Relaxed structures from a DFT study of La on Hf's site in HfZrO4 (Pc); polar orthorhombic phase, Hf and Zr in alternate (001) planes

They can include metastable forms, forms that only their symmetry keeps from distorting, and reference structures, such as a clean host or a free molecule. Many lattices were held, and may come from another functional. Learned potentials proposed many of the starting structures, and made any amorphous part.

A supercell with the defect (23 Hf, 1 La, 96 O and 24 Zr atoms, net moment 1 μB), relaxed in HSE06:
144
Lattice="-5.2731 -10.1022 5.0861 -5.25 5.0511 -10.1482 5.2808 -5.0511 -10.1641" pbc="T T T"
Zr -0.129 -1.214 -17.736
O -1.366 -4.866 -16.497
O -1.39 0.192 -16.454
O -0.709 -2.196 -15.931
Hf -2.433 -6.083 -15.166
Hf 0.214 -3.869 -15.235
Hf -2.44 -1.17 -15.213
O -1.177 -4.843 -13.962
O -3.818 -0.172 -13.964
O -1.19 0.185 -13.951
O -3.839 -5.205 -13.938
O -1.903 -7.203 -13.407
O -4.558 -2.866 -13.407
O 0.707 -2.872 -13.435
O -1.929 -2.164 -13.405
O -4.462 -7.868 -13.153
Zr -0.147 -6.249 -12.673
Zr 2.467 -3.871 -12.699
Zr -0.141 -1.176 -12.69
Zr -2.774 1.186 -12.671
Zr -2.753 -8.908 -12.63
Zr -5.435 -6.208 -12.637
Zr -2.783 -3.838 -12.649
O 3.749 -4.993 -11.489
O -4.035 -10.294 -11.368
O -1.384 -9.935 -11.401
O -4.04 -5.228 -11.381
O 1.187 -5.223 -11.407
O -1.417 -4.869 -11.408
O -4.028 -0.19 -11.409
O -1.389 0.185 -11.406
O -0.713 -7.25 -10.864
O -3.347 -2.853 -10.854
O 1.938 -2.853 -10.881
O -5.976 -2.197 -10.882
O -0.714 -2.196 -10.878
O -5.985 -7.233 -10.834
O -3.322 2.157 -10.827
O -3.296 -7.952 -10.736
Hf 0.189 -8.932 -10.162
Hf 0.186 -3.868 -10.151
Hf -2.461 -11.278 -10.145
Hf -5.081 -8.927 -10.138
Hf 2.789 -6.262 -10.139
Hf -2.446 -6.221 -10.128
Hf -5.082 -3.864 -10.135
Hf -2.432 -1.17 -10.15
Hf -5.071 1.182 -10.148
O -3.842 -10.298 -8.866
O -1.222 -9.898 -8.912
O -3.832 -5.227 -8.874
O 1.403 -5.249 -8.893
O -6.457 -4.881 -8.886
O -1.2 -4.857 -8.889
O -3.832 -0.202 -8.887
O -6.456 0.166 -8.9
O -1.194 0.168 -8.891
O 3.964 -4.997 -8.801
O -1.926 -12.291 -8.38
O 0.696 -7.928 -8.351
O 3.346 -7.307 -8.361
O 0.725 -2.869 -8.354
O -7.147 -2.196 -8.391
O -4.584 -7.935 -8.314
O -7.203 -7.22 -8.325
O -1.932 -7.189 -8.302
O -4.557 -2.872 -8.343
O -1.924 -2.181 -8.35
O -4.566 2.144 -8.323
Zr -0.173 -11.242 -7.658
Zr -7.991 -3.911 -7.657
Zr -5.408 -1.161 -7.669
Zr -2.8 -8.895 -7.625
Zr 2.469 -8.926 -7.61
Zr -5.412 -6.245 -7.597
Zr -0.152 -6.225 -7.611
Zr -2.781 -3.864 -7.608
Zr 2.48 -3.89 -7.624
Zr -0.148 -1.187 -7.611
Zr -2.782 1.175 -7.612
O -1.411 -9.778 -6.352
O -9.162 -5.33 -6.398
O -4.038 -10.278 -6.323
O 1.23 -10.28 -6.325
O -4.004 -5.262 -6.327
O 1.233 -5.232 -6.336
O -6.602 -4.862 -6.328
O -1.4 -4.845 -6.333
O -4.062 -0.217 -6.325
O -1.418 0.178 -6.332
O -0.773 -12.061 -5.911
O -3.357 -7.904 -5.777
O 1.918 -7.913 -5.787
O -5.983 -7.245 -5.781
O -0.69 -7.197 -5.76
O -8.262 -2.781 -5.849
O -3.415 -2.843 -5.799
O 1.905 -2.849 -5.817
O -6.048 -2.238 -5.779
O -0.737 -2.206 -5.805
O -3.355 2.183 -5.801
La 0.117 -13.902 -5.053
Hf -2.463 -11.219 -5.099
Hf -5.085 -8.919 -5.059
Hf 0.161 -8.909 -5.075
Hf -7.715 -6.224 -5.058
Hf -2.433 -6.237 -5.076
Hf 0.181 -3.876 -5.074
Hf -2.45 -1.183 -5.067
Hf -5.053 -3.969 -5.043
O -3.841 -10.281 -3.795
O -1.226 -9.908 -3.812
O -3.828 -5.242 -3.813
O -6.449 -4.893 -3.791
O -1.199 -4.871 -3.817
O -3.836 -0.188 -3.808
O -1.197 0.171 -3.819
O -9.029 -5.299 -3.7
O -1.861 -12.346 -3.358
O -4.565 -7.929 -3.257
O -1.94 -7.221 -3.259
O -4.565 -2.879 -3.274
O 0.703 -2.874 -3.269
O -1.923 -2.206 -3.298
O -7.177 -7.268 -3.249
Zr -2.804 -8.909 -2.523
Zr -5.431 -6.257 -2.505
Zr -0.158 -6.228 -2.539
Zr -2.785 -3.871 -2.537
Zr -0.154 -1.189 -2.528
O -4.066 -10.278 -1.257
O -4.043 -5.242 -1.26
O -1.411 -4.863 -1.263
O -1.437 -9.92 -1.245
O -3.368 -7.908 -0.699
O -5.992 -7.246 -0.689
O -3.369 -2.868 -0.735
O -0.711 -2.198 -0.708
Hf -2.475 -11.294 0.011
Hf -5.1 -8.929 0.028
Hf -2.453 -6.229 -0.008
O -3.849 -10.277 1.233
O -3.84 -5.23 1.256
O -4.557 -7.937 1.886
